Relaxed structures from a DFT study of As on N's site at the threading screw (c-type) dislocation in GaN (P63mc)

They can include metastable forms and reference structures, such as a clean host or a free molecule. Learned potentials proposed many of the starting structures, and made any amorphous part.

The defect in the dipole's cell (AsGa336N335, charge -1, net moment 1 μB), relaxed in r2SCAN:
672
Lattice="17.5781 -19.2567 2.5678 20.6375 19.2567 -2.5087 0 0 10.3674" pbc="T T T"
N 15.377 13.305 -1.386
N 16.963 10.539 -1.328
N 23.317 10.544 -1.303
N 24.899 13.315 -1.304
N 20.137 10.552 -1.237
N 18.547 13.313 -1.194
N 21.726 13.313 -1.169
N 20.123 16.077 -0.97
N 23.299 16.083 -1.008
Ga 13.745 8.705 -0.899
Ga 26.53 8.696 -0.904
Ga 15.343 11.46 -0.789
Ga 24.935 5.936 -0.654
Ga 16.935 8.71 -0.667
Ga 23.339 8.705 -0.658
Ga 24.93 11.46 -0.741
Ga 15.332 5.957 -0.637
Ga 20.131 8.72 -0.582
Ga 18.535 11.461 -0.614
Ga 21.736 11.459 -0.598
Ga 16.933 14.213 -0.579
Ga 18.524 5.972 -0.481
Ga 21.715 5.985 -0.478
Ga 20.131 14.207 -0.472
Ga 23.326 14.212 -0.522
N 4.268 3.24 -0.27
Ga 16.919 3.219 -0.297
Ga 23.196 3.248 -0.253
Ga 18.52 16.956 -0.273
Ga 20.078 3.231 -0.228
Ga 21.71 16.958 -0.249
N 32.895 3.219 -0.146
Ga 12.19 0.463 0.028
Ga 15.367 0.469 0.012
Ga 18.539 0.471 0.042
Ga 21.694 0.475 0.077
Ga 24.822 0.461 0.118
N 7.504 3.23 0.053
N 9.264 0.386 0.232
Ga 2.653 2.284 0.205
As 29.226 3.099 0.213
Ga 16.996 -2.282 0.343
Ga 20.175 -2.285 0.345
Ga 31.353 2.153 0.349
Ga 5.839 2.282 0.34
Ga 34.514 2.26 0.292
Ga 23.355 -2.294 0.447
N 31.257 6.033 0.368
Ga 13.818 -2.283 0.487
N 9.055 5.952 0.509
N 28.223 -3.188 0.553
Ga 32.872 5.027 0.734
N 10.619 8.706 0.713
N 29.648 8.746 0.685
N 29.789 -5.954 0.833
Ga 24.949 -5.063 0.838
N 8.946 -3.15 0.764
Ga 26.487 -2.351 0.755
N 10.737 3.217 0.816
N 7.429 -5.933 0.902
Ga 12.241 -5.024 0.897
Ga 10.63 -2.248 0.933
Ga 9.052 2.382 0.874
Ga 7.398 5.03 0.872
N 27.994 6.026 0.886
N 12.216 5.949 0.987
Ga 10.649 -7.773 1.111
Ga 26.566 -7.789 1.11
N 13.787 8.702 1.057
N 26.458 8.75 1.051
Ga 28.145 -5.011 1.235
N 31.369 -3.158 1.153
Ga 29.7 5.175 1.23
Ga 8.986 7.78 1.162
N 15.388 11.442 1.164
N 24.891 11.497 1.214
Ga 9.06 -4.991 1.346
N 5.816 -3.173 1.3
N 15.359 5.927 1.32
N 24.879 5.944 1.304
N 16.956 8.691 1.287
N 23.307 8.713 1.296
N 18.551 11.463 1.339
Ga 10.58 5.026 1.401
N 20.129 8.708 1.371
N 21.725 11.473 1.356
N 16.978 14.222 1.374
N 23.31 14.248 1.432
Ga 7.476 -7.783 1.476
Ga 29.738 -7.786 1.469
N 34.519 -3.169 1.498
N 13.784 3.142 1.456
N 26.331 3.141 1.457
N 18.532 5.939 1.474
N 21.705 5.952 1.478
Ga 28.092 7.833 1.507
N 20.143 14.229 1.481
Ga 29.707 -2.228 1.581
N 7.163 -0.38 1.649
Ga 12.159 7.791 1.554
Ga 31.323 -5.028 1.696
N 16.941 3.172 1.66
N 20.1 3.186 1.727
N 23.233 3.192 1.701
Ga 13.752 10.542 1.664
Ga 26.515 10.569 1.701
N 18.561 16.987 1.679
N 21.724 16.995 1.705
Ga 5.877 -5.041 1.77
N 1.037 -0.417 1.822
N 4.173 -0.398 1.786
N 32.868 -0.368 1.801
Ga 26.502 5.031 1.831
Ga 15.368 13.259 1.846
Ga 7.397 -2.261 1.876
N 36.08 -0.415 1.871
N 28.144 0.229 1.874
Ga 13.741 5.032 1.887
Ga 15.339 7.788 1.858
Ga 24.926 7.799 1.852
Ga 16.947 10.53 1.902
Ga 23.334 10.551 1.926
Ga 24.928 13.313 1.925
N 12.239 0.292 1.984
N 15.396 0.399 1.968
N 18.562 0.422 1.998
N 21.734 0.424 2.035
Ga 27.864 2.134 2.033
Ga 18.535 7.795 2.017
Ga 21.729 7.807 2.021
Ga 20.137 10.547 1.994
Ga 18.544 13.286 2.035
Ga 32.895 -2.282 2.124
N 29.509 -0.306 2.126
N 24.922 0.41 2.087
Ga 12.218 2.22 2.065
Ga 16.934 5.047 2.124
Ga 23.31 5.065 2.134
Ga 21.737 13.295 2.06
N 15.45 -16.022 2.231
N 18.643 -16.021 2.212
Ga 4.253 -2.287 2.171
N 2.64 2.346 2.159
N 34.487 2.347 2.243
Ga 20.124 5.056 2.2
Ga 23.328 16.05 2.219
N 17.006 -2.334 2.297
N 20.191 -2.329 2.302
Ga 8.802 0.335 2.302
Ga 15.359 2.291 2.341
N 5.817 2.374 2.289
Ga 20.136 16.036 2.258
N 13.829 -2.359 2.438
N 23.391 -2.337 2.41
Ga 18.526 2.302 2.437
Ga 24.818 2.309 2.396
N 31.257 2.474 2.415
N 17.025 -13.283 2.456
N 20.229 -13.284 2.488
N 18.609 -5.07 2.5
Ga 21.684 2.306 2.466
N 13.812 -13.28 2.571
N 15.42 -10.544 2.644
N 18.622 -10.546 2.587
N 17.018 -7.808 2.62
N 20.215 -7.809 2.624
N 15.42 -5.073 2.583
N 21.803 -5.071 2.569
Ga 34.484 0.45 2.613
Ga 2.611 0.457 2.563
Ga 5.722 0.468 2.57
Ga 37.667 0.45 2.622
Ga 31.328 0.595 2.582
N 23.435 -13.289 2.686
N 21.823 -10.549 2.683
N 26.607 -2.408 2.719
Ga 16.987 -0.452 2.726
N 32.869 5.115 2.684
Ga 17.049 -16.977 2.752
N 13.826 -7.801 2.771
N 23.41 -7.812 2.778
N 12.231 -5.088 2.848
N 24.992 -5.077 2.796
Ga 13.834 -0.459 2.764
Ga 20.154 -0.449 2.75
Ga 23.327 -0.448 2.811
N 8.966 2.262 2.828
N 7.428 5.058 2.825
N 25.02 -10.552 2.928
N 12.227 -10.505 2.854
N 10.675 -2.424 2.892
Ga 26.509 -0.505 2.884
Ga 18.622 -14.221 3.024
Ga 18.603 -3.203 3.004
Ga 4.216 3.21 2.957
Ga 15.433 -14.222 3.057
Ga 21.804 -14.222 3.132
N 10.61 -7.765 3.068
N 26.6 -7.804 3.066
Ga 15.437 -3.207 3.075
Ga 21.784 -3.198 3.063
Ga 10.712 -0.538 3.107
Ga 32.905 3.223 3.07
N 9.033 7.768 3.12
Ga 17.027 -11.469 3.202
Ga 20.209 -11.468 3.227
Ga 17.026 -5.96 3.206
Ga 20.201 -5.956 3.202
N 28.196 -5.072 3.194
N 29.637 5.137 3.164
Ga 13.839 -11.464 3.33
Ga 15.437 -8.716 3.318
Ga 18.617 -8.713 3.25
Ga 21.795 -8.714 3.335
N 9.008 -4.993 3.307
Ga 24.961 -3.204 3.288
Ga 7.384 3.177 3.266
Ga 23.389 -11.469 3.405
N 7.427 -7.753 3.434
N 29.783 -7.798 3.426
Ga 13.856 -5.966 3.373
Ga 23.376 -5.959 3.353
Ga 12.298 -3.241 3.361
N 10.626 4.971 3.363
Ga 12.251 -8.685 3.535
N 29.91 -2.504 3.522
N 12.201 7.756 3.512
N 28.058 7.822 3.465
Ga 10.67 -11.42 3.607
Ga 24.974 -8.714 3.56
N 31.415 -5.092 3.645
Ga 31.322 5.993 3.589
N 13.785 10.534 3.62
Ga 26.551 -5.958 3.651
Ga 10.654 -5.933 3.707
N 5.843 -4.984 3.728
Ga 29.679 3.284 3.708
Ga 8.98 5.928 3.734
N 26.484 10.567 3.658
Ga 28.166 -3.243 3.789
N 7.431 -2.176 3.835
N 13.789 4.989 3.844
N 26.452 5.018 3.793
N 15.37 7.768 3.814
N 24.894 7.79 3.811
N 15.379 13.3 3.799
Ga 9.063 -8.691 3.868
Ga 28.148 -8.711 3.893
N 27.982 2.273 3.917
Ga 10.571 8.705 3.941
Ga 29.705 8.725 3.916
N 16.963 10.536 3.856
N 20.138 10.549 3.947
N 23.314 10.552 3.881
N 24.897 13.323 3.881
Ga 9.079 -3.17 3.969
N 12.237 2.175 4.011
Ga 10.564 3.14 4.01
N 18.546 7.782 3.97
N 21.719 7.794 3.974
N 18.552 13.305 3.989
N 21.727 13.314 4.015
Ga 29.743 -5.964 4.062
Ga 7.477 -5.934 4.129
N 32.99 -2.27 4.071
N 4.261 -2.238 4.126
Ga 29.749 -0.693 4.147
N 16.955 5.016 4.078
N 23.293 5.042 4.087
Ga 28.082 5.991 4.098
N 20.126 5.03 4.153
Ga 12.149 5.937 4.215
N 20.131 16.072 4.213
N 23.302 16.084 4.175
N 15.369 2.249 4.294
N 24.852 2.292 4.338
Ga 13.745 8.706 4.285
Ga 26.517 8.729 4.287
Ga 31.39 -3.305 4.406
N 18.536 2.266 4.39
N 21.699 2.274 4.415
Ga 15.343 11.456 4.396
Ga 24.925 11.471 4.445
Ga 5.899 -3.183 4.526
N 2.664 0.498 4.515
N 5.86 0.532 4.502
N 31.378 0.462 4.536
Ga 15.335 5.956 4.547
Ga 24.926 5.971 4.536
Ga 16.936 8.707 4.517
Ga 23.332 8.716 4.527
N 34.543 0.484 4.564
N 37.704 0.488 4.575
Ga 20.132 8.716 4.602
Ga 18.536 11.457 4.569
Ga 21.734 11.461 4.587
Ga 16.94 14.201 4.603
N 17.037 -16.921 4.706
Ga 34.53 -3.229 4.72
N 13.77 -0.508 4.719
N 16.964 -0.489 4.679
N 20.14 -0.484 4.703
Ga 13.732 3.204 4.679
Ga 26.511 3.236 4.674
Ga 18.53 5.968 4.704
Ga 21.723 5.979 4.708
Ga 20.133 14.204 4.712
Ga 23.325 14.214 4.662
N 23.296 -0.483 4.758
N 26.423 -0.449 4.824
Ga 7.514 -0.408 4.89
N 4.273 3.241 4.913
Ga 16.934 3.218 4.888
Ga 23.297 3.245 4.915
Ga 18.53 16.947 4.911
Ga 21.714 16.957 4.935
N 15.427 -14.171 5.011
N 18.622 -14.174 4.977
N 15.389 -3.227 5.03
N 18.591 -3.226 4.958
N 21.794 -3.224 5.019
Ga 4.27 -0.456 5.021
Ga 32.932 -0.498 5.003
Ga 28.063 0.559 5.013
Ga 20.118 3.228 4.955
N 32.969 3.251 5.016
N 21.814 -14.168 5.085
Ga 1.076 -0.468 5.051
Ga 36.114 -0.48 5.096
N 10.467 -0.408 5.085
N 17.021 -11.436 5.155
N 20.219 -11.437 5.179
N 18.616 -8.701 5.202
N 17.006 -5.963 5.159
N 20.21 -5.964 5.156
N 25.012 -3.203 5.241
Ga 12.193 0.463 5.212
Ga 15.373 0.47 5.196
Ga 18.552 0.472 5.226
N 7.507 3.231 5.237
N 13.822 -11.423 5.283
N 15.414 -8.694 5.271
N 21.818 -8.704 5.288
N 13.801 -5.95 5.327
N 23.416 -5.962 5.307
N 12.166 -3.203 5.323
Ga 21.719 0.481 5.264
Ga 24.867 0.514 5.27
Ga 18.624 -16.05 5.439
N 23.417 -11.449 5.359
N 9.267 0.387 5.416
Ga 2.66 2.284 5.387
Ga 15.449 -16.053 5.458
N 12.211 -8.674 5.489
N 25.016 -8.716 5.516
Ga 17.001 -2.281 5.527
Ga 20.185 -2.279 5.53
Ga 5.842 2.283 5.524
Ga 34.545 2.27 5.46
N 31.327 6.073 5.526
N 10.625 -11.409 5.558
N 26.614 -5.953 5.608
Ga 23.369 -2.262 5.642
Ga 31.41 2.252 5.581
N 29.918 3.384 5.567
Ga 17.028 -13.298 5.685
Ga 20.207 -13.295 5.718
N 10.592 -5.928 5.666
Ga 18.609 -5.034 5.73
N 28.226 -3.16 5.742
Ga 13.821 -2.282 5.67
N 9.056 5.955 5.693
Ga 13.851 -13.289 5.799
Ga 18.617 -10.543 5.818
N 9.021 -8.688 5.825
Ga 15.428 -5.032 5.814
Ga 21.793 -5.028 5.799
Ga 23.384 -13.302 5.913
Ga 15.437 -10.539 5.874
Ga 21.799 -10.542 5.913
N 28.195 -8.723 5.851
Ga 17.025 -7.787 5.851
Ga 20.207 -7.787 5.855
N 8.948 -3.147 5.948
Ga 26.56 -2.174 5.915
Ga 32.911 5.035 5.905
N 10.619 8.711 5.897
N 29.658 8.735 5.875
Ga 13.843 -7.779 6.002
Ga 23.391 -7.783 6.008
N 29.783 -5.946 6.02
Ga 24.977 -5.005 6.022
N 10.739 3.218 6
Ga 12.257 -10.521 6.081
N 7.43 -5.926 6.085
Ga 12.243 -5.021 6.08
Ga 10.633 -2.246 6.116
Ga 9.054 2.383 6.058
Ga 7.4 5.032 6.055
N 28.045 5.964 6.051
Ga 24.981 -10.55 6.157
N 12.217 5.951 6.171
N 13.787 8.705 6.24
N 26.484 8.723 6.243
Ga 10.652 -7.766 6.295
Ga 26.565 -7.776 6.295
N 31.385 -3.17 6.339
Ga 29.783 5.142 6.265
Ga 8.987 7.783 6.346
N 15.387 11.444 6.349
Ga 28.14 -4.988 6.423
N 24.9 11.488 6.4
Ga 9.062 -4.988 6.53
N 5.818 -3.171 6.484
N 15.36 5.927 6.504
N 24.912 5.925 6.497
N 16.958 8.691 6.471
N 23.319 8.705 6.482
N 18.553 11.46 6.523
N 21.729 11.47 6.541
N 13.787 3.143 6.639
N 26.475 3.108 6.627
Ga 10.581 5.027 6.585
N 20.134 8.704 6.555
N 16.98 14.216 6.557
N 23.312 14.245 6.617
Ga 7.477 -7.774 6.66
Ga 29.734 -7.781 6.653
N 34.539 -3.188 6.676
N 18.538 5.938 6.658
N 21.718 5.946 6.662
Ga 12.159 7.793 6.737
Ga 28.118 7.783 6.696
N 20.144 14.228 6.666
Ga 29.731 -2.211 6.751
N 7.166 -0.379 6.833
N 16.949 3.172 6.843
Ga 13.75 10.547 6.847
Ga 31.325 -5.034 6.883
N 28.32 0.368 6.915
N 20.119 3.185 6.908
N 23.285 3.183 6.865
Ga 26.525 10.553 6.886
N 18.558 16.984 6.865
N 21.723 16.995 6.89
Ga 5.877 -5.038 6.954
N 1.047 -0.42 7.005
N 4.177 -0.399 6.97
N 32.938 -0.416 6.967
Ga 26.54 4.994 7.027
Ga 15.339 7.79 7.041
Ga 24.939 7.785 7.039
Ga 15.364 13.263 7.029
Ga 7.399 -2.26 7.059
N 36.104 -0.427 7.053
Ga 13.742 5.033 7.07
Ga 16.946 10.531 7.086
Ga 23.338 10.545 7.111
Ga 24.931 13.308 7.108
N 12.241 0.292 7.167
N 15.398 0.399 7.151
N 18.565 0.422 7.18
N 21.736 0.425 7.219
N 24.9 0.401 7.221
Ga 12.22 2.221 7.248
Ga 18.538 7.795 7.2
Ga 21.735 7.802 7.205
Ga 20.14 10.544 7.178
Ga 18.545 13.283 7.22
Ga 21.738 13.293 7.244
Ga 32.922 -2.312 7.303
N 29.576 -0.28 7.273
N 2.651 2.344 7.343
Ga 16.936 5.048 7.307
Ga 23.325 5.053 7.316
N 15.479 -16.015 7.41
N 18.654 -16.019 7.393
Ga 4.255 -2.287 7.355
N 34.558 2.33 7.421
Ga 20.13 5.055 7.384
Ga 20.135 16.035 7.442
Ga 23.328 16.049 7.403
N 17.008 -2.332 7.48
N 20.195 -2.327 7.485
Ga 8.805 0.337 7.486
Ga 27.951 2.166 7.476
Ga 15.363 2.291 7.523
N 5.821 2.374 7.472
N 31.513 2.352 7.54
N 17.037 -13.278 7.638
N 13.83 -2.358 7.621
N 23.391 -2.329 7.597
Ga 18.535 2.303 7.617
Ga 21.71 2.308 7.642
Ga 24.866 2.287 7.584
N 20.235 -13.28 7.672
N 18.612 -5.069 7.683
Ga 2.616 0.456 7.747
Ga 31.408 0.492 7.73
N 13.842 -13.265 7.754
N 15.429 -10.537 7.827
N 18.626 -10.543 7.77
N 17.021 -7.805 7.803
N 20.218 -7.806 7.807
N 15.422 -5.071 7.766
N 21.806 -5.066 7.752
Ga 34.517 0.435 7.794
Ga 37.68 0.447 7.805
Ga 5.725 0.469 7.753
Ga 17.064 -16.976 7.932
N 23.438 -13.286 7.87
N 21.826 -10.543 7.867
N 26.633 -2.25 7.876
Ga 13.835 -0.458 7.947
Ga 16.988 -0.451 7.909
Ga 20.155 -0.447 7.934
N 32.901 5.097 7.869
N 12.239 -10.492 8.035
N 13.83 -7.795 7.953
N 23.417 -7.798 7.961
N 12.232 -5.088 8.032
N 25.009 -5.039 7.971
Ga 23.328 -0.441 7.995
N 8.968 2.263 8.011
N 7.43 5.057 8.009
N 25.021 -10.547 8.112
N 10.676 -2.424 8.075
Ga 4.221 3.21 8.141
Ga 15.45 -14.219 8.238
Ga 18.63 -14.22 8.207
Ga 18.606 -3.201 8.187
Ga 21.789 -3.196 8.249
Ga 26.512 -0.283 8.162
Ga 29.93 3.231 8.188
N 29.741 5.14 8.234
Ga 21.808 -14.221 8.315
N 10.611 -7.766 8.253
N 26.601 -7.79 8.25
Ga 15.439 -3.205 8.259
Ga 10.713 -0.538 8.291
Ga 33.03 3.217 8.268
N 9.034 7.766 8.303
Ga 17.032 -11.466 8.385
Ga 20.213 -11.465 8.409
Ga 18.62 -8.711 8.433
Ga 17.028 -5.958 8.389
Ga 20.205 -5.954 8.386
N 28.188 -5.037 8.38
Ga 25.006 -3.145 8.445
Ga 7.385 3.177 8.45
Ga 13.849 -11.455 8.51
Ga 15.441 -8.712 8.501
Ga 21.801 -8.706 8.516
Ga 23.391 -5.938 8.529
N 9.008 -4.993 8.491
Ga 12.299 -3.241 8.544
N 10.626 4.971 8.546
Ga 23.391 -11.466 8.588
N 7.43 -7.757 8.617
N 29.78 -7.787 8.61
Ga 13.858 -5.963 8.556
Ga 12.256 -8.678 8.718
Ga 24.976 -8.707 8.743
N 29.911 -2.474 8.695
N 28.072 7.749 8.654
N 12.202 7.755 8.695
Ga 10.691 -11.41 8.797
Ga 26.552 -5.94 8.834
N 31.41 -5.085 8.831
Ga 31.347 5.994 8.771
N 13.788 10.533 8.803
N 26.49 10.543 8.841
Ga 10.654 -5.934 8.892
N 5.845 -4.986 8.912
Ga 8.981 5.927 8.918
Ga 28.159 -3.187 8.952
N 7.43 -2.176 9.019
N 26.465 4.922 8.995
N 13.787 4.989 9.027
N 15.37 7.769 8.997
N 24.901 7.762 8.995
Ga 9.063 -8.698 9.052
Ga 28.147 -8.705 9.076
N 27.178 1.57 9.085
Ga 10.572 8.702 9.125
Ga 29.702 8.704 9.095
Ga 29.736 -5.95 9.242
Ga 9.079 -3.171 9.153
N 12.233 2.174 9.193
Ga 10.561 3.138 9.192
N 18.545 7.785 9.153
N 21.717 7.797 9.157
Ga 7.478 -5.938 9.313
N 32.995 -2.29 9.254
N 4.26 -2.239 9.31
Ga 29.724 -0.656 9.312
N 16.95 5.018 9.261
N 20.117 5.033 9.337
N 23.277 5.037 9.269
Ga 28.131 5.883 9.287
Ga 12.148 5.937 9.398
N 15.358 2.248 9.476
N 24.649 2.235 9.531
Ga 31.377 -3.293 9.583
N 18.509 2.264 9.569
N 21.628 2.264 9.591
Ga 5.899 -3.184 9.71
N 31.371 0.384 9.689
N 2.66 0.497 9.7
N 5.857 0.532 9.685
N 34.523 0.476 9.751
N 37.695 0.488 9.76
N 17.064 -16.926 9.888
Ga 34.531 -3.238 9.908
N 13.765 -0.509 9.902
N 16.954 -0.491 9.862
N 20.119 -0.492 9.886
N 23.251 -0.514 9.948
Ga 26.35 3.094 9.872
Ga 13.725 3.204 9.862
N 18.583 -3.231 10.141
N 26.265 -0.703 10.142
Ga 7.511 -0.409 10.074
N 15.443 -14.174 10.196
N 18.629 -14.176 10.161
N 15.385 -3.228 10.214
N 21.774 -3.242 10.203
Ga 1.071 -0.468 10.235
Ga 4.267 -0.456 10.205
Ga 32.928 -0.529 10.196
N 21.817 -14.17 10.269
N 17.023 -11.436 10.339
N 17.003 -5.964 10.343
N 20.201 -5.972 10.339
Ga 36.105 -0.48 10.281
N 10.464 -0.409 10.27
Ga 27.894 0.266 10.315
N 20.218 -11.441 10.362
N 18.613 -8.703 10.386
N 24.956 -3.3 10.403
N 23.417 -11.452 10.542
N 13.828 -11.422 10.466
N 15.414 -8.694 10.455
N 21.811 -8.715 10.469
N 23.395 -5.994 10.484
N 13.799 -5.95 10.511
N 12.163 -3.205 10.507
Ga 15.489 -16.055 10.643
Ga 18.638 -16.051 10.625
N 12.214 -8.672 10.673
N 25.015 -8.723 10.7
N 10.646 -11.407 10.751
N 26.611 -5.969 10.795
Ga 17.037 -13.297 10.869
Ga 20.209 -13.297 10.902
N 10.589 -5.933 10.85
Ga 18.605 -5.036 10.914
Ga 13.868 -13.286 10.981
Ga 18.618 -10.544 11.002
N 9.019 -8.703 11.009
N 28.198 -8.728 11.033
Ga 17.024 -7.788 11.035
Ga 20.204 -7.792 11.038
Ga 15.426 -5.033 10.998
Ga 21.785 -5.042 10.981
Ga 23.385 -13.303 11.097
Ga 15.441 -10.538 11.058
Ga 21.797 -10.549 11.096
Ga 13.844 -7.777 11.186
Ga 23.382 -7.804 11.191
Ga 24.981 -10.556 11.34
Ga 12.267 -10.515 11.268
